Relaxed structures: P-3m1 Sb2Te(0001) on Fm-3m Pd(111)

3 cells of Sb2Te(0001) on 7 of Pd(111), with [1-100] along [2-31]; the film is strained by −2.5% and −2.5% in the plane and +4.0% along its normal. The learned potential PET-MAD placed the film on the substrate, for up to three pairs of terminations. DFT then relaxed up to 6 Å on each side of the interface, with the rest of the substrate held and the rest of the film rigid, and the same atoms of each slab alone.

The strained slab of P-3m1 Sb2Te(0001) alone (18 Sb and 9 Te atoms), relaxed in r2SCAN+rVV10:
27
Lattice="-1.3779 7.1597 0 -5.5115 -4.7731 0 0 0 28.8" pbc="T T F"
Sb -4.139 -2.405 6.556
Sb -2.764 1.574 6.557
Sb -1.383 5.554 6.556
Sb -4.6 -0.019 8.112
Sb -0.468 0.781 8.112
Sb -3.22 3.961 8.112
Sb -2.305 -0.813 10.51
Sb -5.062 2.369 10.509
Sb -0.928 3.165 10.51
Sb -4.142 -2.404 12.067
Sb -2.764 1.574 12.067
Sb -1.386 5.551 12.067
Te -4.6 -0.019 14.773
Te -0.466 0.776 14.773
Te -3.222 3.958 14.773
Sb -2.302 -0.816 16.516
Sb -5.058 2.367 16.516
Sb -0.924 3.162 16.516
Te -4.142 -2.405 18.493
Te -2.764 1.572 18.493
Te -1.387 5.55 18.493
Sb -4.605 -0.023 20.508
Sb -0.471 0.772 20.508
Sb -3.227 3.954 20.508
Te -2.305 -0.814 22.234
Te -5.061 2.368 22.234
Te -0.927 3.163 22.234

The interface (42 Pd, 18 Sb and 9 Te atoms), relaxed in r2SCAN+rVV10:
69
Lattice="-1.3779 7.1597 0 -5.5115 -4.7731 0 0 0 43.2" pbc="T T F"
Pd -5.509 -1.591 7.023
Pd -2.753 -1.591 7.023
Pd -4.131 0.795 7.023
Pd -1.375 0.795 7.023
Pd -5.509 3.182 7.023
Pd -2.753 3.182 7.023
Pd -1.375 5.568 7.023
Pd -5.511 -3.185 9.278
Pd -4.133 -0.799 9.278
Pd -1.377 -0.799 9.278
Pd -5.51 1.588 9.278
Pd -2.755 1.588 9.278
Pd -4.133 3.975 9.278
Pd -1.377 3.975 9.278
Pd -4.134 -2.387 11.505
Pd -5.511 0 11.505
Pd -2.756 0 11.505
Pd 0 0 11.505
Pd -4.134 2.387 11.505
Pd -1.378 2.387 11.505
Pd -2.756 4.773 11.505
Pd -5.511 -1.592 13.742
Pd -2.756 -1.591 13.741
Pd -4.132 0.797 13.744
Pd -1.377 0.796 13.741
Pd -5.512 3.18 13.744
Pd -2.757 3.183 13.744
Pd -1.378 5.568 13.741
Pd -5.505 -3.182 15.988
Pd -4.131 -0.791 15.988
Pd -1.375 -0.794 15.985
Pd -5.516 1.583 15.985
Pd -2.741 1.591 15.985
Pd -4.136 3.989 15.983
Pd -1.377 3.977 15.987
Pd -4.129 2.391 18.19
Pd -4.11 -2.396 18.277
Pd -5.507 0.027 18.28
Pd -2.764 0.008 18.278
Pd -6.876 2.397 18.278
Pd -1.396 2.378 18.278
Pd -2.75 4.763 18.272
Te -5.509 -1.594 20.378
Te -1.376 -0.8 20.381
Te -4.137 2.381 20.687
Sb -3.225 -2.326 22.283
Sb -6.022 0.745 22.283
Sb -1.775 1.565 22.275
Te -5.041 -3.993 24.339
Te -3.678 0.02 24.337
Te -2.324 3.966 24.338
Sb -5.519 -1.593 26.322
Sb -1.385 -0.798 26.322
Sb -4.141 2.384 26.322
Te -3.223 -2.388 28.066
Te -5.979 0.795 28.066
Te -1.846 1.59 28.066
Sb -5.064 -3.979 30.768
Sb -3.686 -0.001 30.768
Sb -2.308 3.976 30.768
Sb -5.526 -1.597 32.332
Sb -1.393 -0.801 32.332
Sb -4.148 2.381 32.332
Sb -3.227 -2.391 34.707
Sb -5.983 0.791 34.707
Sb -1.849 1.587 34.707
Sb -5.064 -3.98 36.271
Sb -3.686 -0.003 36.271
Sb -2.308 3.975 36.271

The strained slab of P-3m1 Sb2Te(0001) alone (18 Sb and 9 Te atoms), relaxed in r2SCAN+rVV10:
27
Lattice="-1.3779 7.1597 0 -5.5115 -4.7731 0 0 0 28.8" pbc="T T F"
Te -5.513 -1.596 6.562
Te -1.379 -0.8 6.562
Te -4.135 2.382 6.562
Sb -3.213 -2.392 8.275
Sb -5.969 0.79 8.275
Sb -1.835 1.586 8.275
Te -5.053 -3.983 10.29
Te -3.675 -0.005 10.29
Te -2.297 3.972 10.29
Sb -5.511 -1.599 12.285
Sb -1.378 -0.803 12.285
Sb -4.133 2.379 12.285
Te -3.216 -2.393 14.029
Te -5.972 0.789 14.029
Te -1.838 1.584 14.029
Sb -5.056 -3.985 16.732
Sb -3.679 -0.007 16.732
Sb -2.301 3.97 16.732
Sb -5.519 -1.603 18.295
Sb -1.385 -0.807 18.295
Sb -4.141 2.375 18.295
Sb -3.219 -2.396 20.67
Sb -5.975 0.786 20.67
Sb -1.842 1.581 20.67
Sb -5.056 -3.986 22.234
Sb -3.678 -0.009 22.234
Sb -2.3 3.969 22.234
